Relaxed crystal structures

VNiP (Pnma), relaxed in r2SCAN:
{"group": "Pnma", "cell": {"a": 5.885, "b": 3.442, "c": 6.787}, "sites": [["V", "4c", 0.0265, 0.25, 0.1591], ["Ni", "4c", 0.1453, 0.25, 0.5651], ["P", "4c", 0.7715, 0.25, 0.6294]]}

CoNiP (P4/nmm), relaxed in r2SCAN:
{"group": "P4/nmm", "origin": 1, "cell": {"a": 3.358, "c": 5.671}, "sites": [["Ni", "2a", 0, 0, 0], ["Co", "2c", 0, 0.5, 0.3687], ["P", "2c", 0, 0.5, 0.7372]]}

VNiP (P4/nmm), relaxed in r2SCAN:
{"group": "P4/nmm", "origin": 1, "cell": {"a": 3.397, "c": 6.026}, "sites": [["Ni", "2a", 0, 0, 0], ["V", "2c", 0, 0.5, 0.3661], ["P", "2c", 0, 0.5, 0.7565]]}

WNiP (P4/nmm), relaxed in r2SCAN:
{"group": "P4/nmm", "origin": 1, "cell": {"a": 3.531, "c": 5.929}, "sites": [["Ni", "2a", 0, 0, 0], ["W", "2c", 0, 0.5, 0.3658], ["P", "2c", 0, 0.5, 0.7585]]}

VNiP (P4/nmm), relaxed in PBEsol:
{"group": "P4/nmm", "origin": 1, "cell": {"a": 3.38, "c": 6.006}, "sites": [["Ni", "2a", 0, 0, 0], ["V", "2c", 0, 0.5, 0.3648], ["P", "2c", 0, 0.5, 0.7544]]}
